Relaxed structures from a DFT study of NO adsorbed on Mo/N-terminated β-Mo2N(001)

They can include metastable forms and reference structures, such as a clean host or a free molecule. Learned potentials proposed many of the starting structures, and made any amorphous part.

A slab (Mo72N37O), relaxed in rev-vdW-DF2 with the first 72 atoms held:
110
Lattice="12.0037 0 0 -3.0009 9.0027 0 0 0 25" pbc="T T F"
Mo 1.511 1.5 6
Mo 7.512 1.5 6
Mo -1.49 4.501 6
Mo 4.511 4.501 6
Mo 1.51 7.502 6
Mo 7.512 7.502 6
N 0.01 0 6.094
N 6.012 0 6.094
N 3.011 3.001 6.094
N 9.013 3.001 6.094
N 0.01 6.002 6.094
N 6.012 6.002 6.094
Mo 4.511 1.5 6.188
Mo 10.513 1.5 6.188
Mo 1.511 4.501 6.188
Mo 7.512 4.501 6.188
Mo -1.49 7.502 6.188
Mo 4.511 7.502 6.188
Mo 3.011 0 7.997
Mo 9.013 0 7.997
Mo 0.01 3.001 7.997
Mo 6.012 3.001 7.997
Mo 3.011 6.002 7.997
Mo 9.013 6.002 7.997
N 1.511 1.5 8.091
N 7.512 1.5 8.091
N -1.49 4.501 8.091
N 4.511 4.501 8.091
N 1.51 7.502 8.091
N 7.512 7.502 8.091
Mo 0.01 0 8.185
Mo 6.012 0 8.185
Mo 3.011 3.001 8.185
Mo 9.013 3.001 8.185
Mo 0.01 6.002 8.185
Mo 6.012 6.002 8.185
Mo 4.511 1.5 9.993
Mo 10.513 1.5 9.993
Mo 1.511 4.501 9.993
Mo 7.512 4.501 9.993
Mo -1.49 7.502 9.993
Mo 4.511 7.502 9.993
N 3.011 0 10.088
N 9.013 0 10.088
N 0.01 3.001 10.088
N 6.012 3.001 10.088
N 3.011 6.002 10.088
N 9.013 6.002 10.088
Mo 1.511 1.5 10.182
Mo 7.512 1.5 10.182
Mo -1.49 4.501 10.182
Mo 4.511 4.501 10.182
Mo 1.51 7.502 10.182
Mo 7.512 7.502 10.182
Mo 0.01 0 11.99
Mo 6.012 0 11.99
Mo 3.011 3.001 11.99
Mo 9.013 3.001 11.99
Mo 0.01 6.002 11.99
Mo 6.012 6.002 11.99
N 4.511 1.5 12.084
N 10.513 1.5 12.084
N 1.511 4.501 12.084
N 7.512 4.501 12.084
N -1.49 7.502 12.084
N 4.511 7.502 12.084
Mo 3.011 0 12.178
Mo 9.013 0 12.178
Mo 0.01 3.001 12.178
Mo 6.012 3.001 12.178
Mo 3.011 6.002 12.178
Mo 9.013 6.002 12.178
N 3.009 3.002 14.05
N 5.999 0.012 14.061
Mo 1.532 1.484 14.149
N 9.021 2.989 14.056
Mo 4.508 4.502 14.142
N 0.005 5.995 14.053
N 5.998 6.014 14.066
N -2.981 8.987 14.057
Mo 7.529 1.512 14.181
Mo -1.483 4.481 14.153
Mo 7.498 4.489 14.212
Mo 1.505 7.51 14.155
Mo 7.507 7.488 14.189
Mo -1.422 7.564 14.232
Mo 4.467 1.472 14.255
Mo 10.517 1.477 14.251
Mo 1.504 4.506 14.266
Mo 4.512 7.522 14.256
Mo 9.023 0.002 16.003
Mo 0.019 2.98 15.988
Mo 2.966 3.004 16.047
Mo 6.067 3.089 16.031
Mo 0.015 6.038 16.05
Mo 2.999 6.016 15.978
Mo 0.011 8.999 15.993
Mo 0.005 0.003 16.052
Mo 6.013 0.012 16.054
Mo 8.907 3.074 16.112
Mo 6.073 5.944 16.087
Mo 8.961 5.907 16.087
N 1.518 1.47 16.338
N 7.507 1.469 16.339
N -1.389 4.471 16.278
N 4.439 4.513 16.264
N 1.512 7.526 16.341
N 7.523 7.525 16.34
N 8.198 4.533 17.377
O 6.795 4.533 17.531

A slab (Mo72N37O), relaxed in rev-vdW-DF2 with the first 72 atoms held:
110
Lattice="12.0037 0 0 -3.0009 9.0027 0 0 0 25" pbc="T T F"
Mo 1.511 1.5 6
Mo 7.512 1.5 6
Mo -1.49 4.501 6
Mo 4.511 4.501 6
Mo 1.51 7.502 6
Mo 7.512 7.502 6
N 0.01 0 6.094
N 6.012 0 6.094
N 3.011 3.001 6.094
N 9.013 3.001 6.094
N 0.01 6.002 6.094
N 6.012 6.002 6.094
Mo 4.511 1.5 6.188
Mo 10.513 1.5 6.188
Mo 1.511 4.501 6.188
Mo 7.512 4.501 6.188
Mo -1.49 7.502 6.188
Mo 4.511 7.502 6.188
Mo 3.011 0 7.997
Mo 9.013 0 7.997
Mo 0.01 3.001 7.997
Mo 6.012 3.001 7.997
Mo 3.011 6.002 7.997
Mo 9.013 6.002 7.997
N 1.511 1.5 8.091
N 7.512 1.5 8.091
N -1.49 4.501 8.091
N 4.511 4.501 8.091
N 1.51 7.502 8.091
N 7.512 7.502 8.091
Mo 0.01 0 8.185
Mo 6.012 0 8.185
Mo 3.011 3.001 8.185
Mo 9.013 3.001 8.185
Mo 0.01 6.002 8.185
Mo 6.012 6.002 8.185
Mo 4.511 1.5 9.993
Mo 10.513 1.5 9.993
Mo 1.511 4.501 9.993
Mo 7.512 4.501 9.993
Mo -1.49 7.502 9.993
Mo 4.511 7.502 9.993
N 3.011 0 10.088
N 9.013 0 10.088
N 0.01 3.001 10.088
N 6.012 3.001 10.088
N 3.011 6.002 10.088
N 9.013 6.002 10.088
Mo 1.511 1.5 10.182
Mo 7.512 1.5 10.182
Mo -1.49 4.501 10.182
Mo 4.511 4.501 10.182
Mo 1.51 7.502 10.182
Mo 7.512 7.502 10.182
Mo 0.01 0 11.99
Mo 6.012 0 11.99
Mo 3.011 3.001 11.99
Mo 9.013 3.001 11.99
Mo 0.01 6.002 11.99
Mo 6.012 6.002 11.99
N 4.511 1.5 12.084
N 10.513 1.5 12.084
N 1.511 4.501 12.084
N 7.512 4.501 12.084
N -1.49 7.502 12.084
N 4.511 7.502 12.084
Mo 3.011 0 12.178
Mo 9.013 0 12.178
Mo 0.01 3.001 12.178
Mo 6.012 3.001 12.178
Mo 3.011 6.002 12.178
Mo 9.013 6.002 12.178
N -0.006 0.016 14.052
N 3.025 2.987 14.077
N 9.008 3.003 14.056
Mo -1.497 4.513 14.147
N -0.006 6.012 14.077
N 6.011 5.995 14.064
N 3.022 8.983 14.06
Mo 10.446 1.447 14.245
Mo 1.526 1.494 14.151
Mo 7.521 1.493 14.161
Mo 1.517 4.507 14.167
Mo 4.507 4.49 14.174
Mo 1.503 7.487 14.169
Mo 7.496 7.513 14.157
Mo 4.5 1.474 14.251
Mo 7.518 4.501 14.267
Mo -1.493 7.521 14.252
Mo 4.524 7.503 14.278
Mo 5.982 2.986 15.987
Mo 2.999 5.98 15.995
Mo 9.028 6 15.989
Mo -0.011 8.985 15.994
Mo 6.006 9 15.985
Mo 8.998 8.988 16.045
Mo 6.004 0.039 16.051
Mo 0.04 3.042 16.091
Mo 8.996 2.982 16.052
Mo 2.906 3.17 16.087
Mo 0.19 5.911 16.089
Mo 6.06 6.002 16.06
N 1.526 1.448 16.287
N 7.513 1.5 16.343
N 4.562 4.521 16.327
N 10.461 4.525 16.282
N 1.544 7.543 16.33
N 7.51 7.518 16.345
N 1.324 4.317 17.101
O 0.607 3.611 18.04
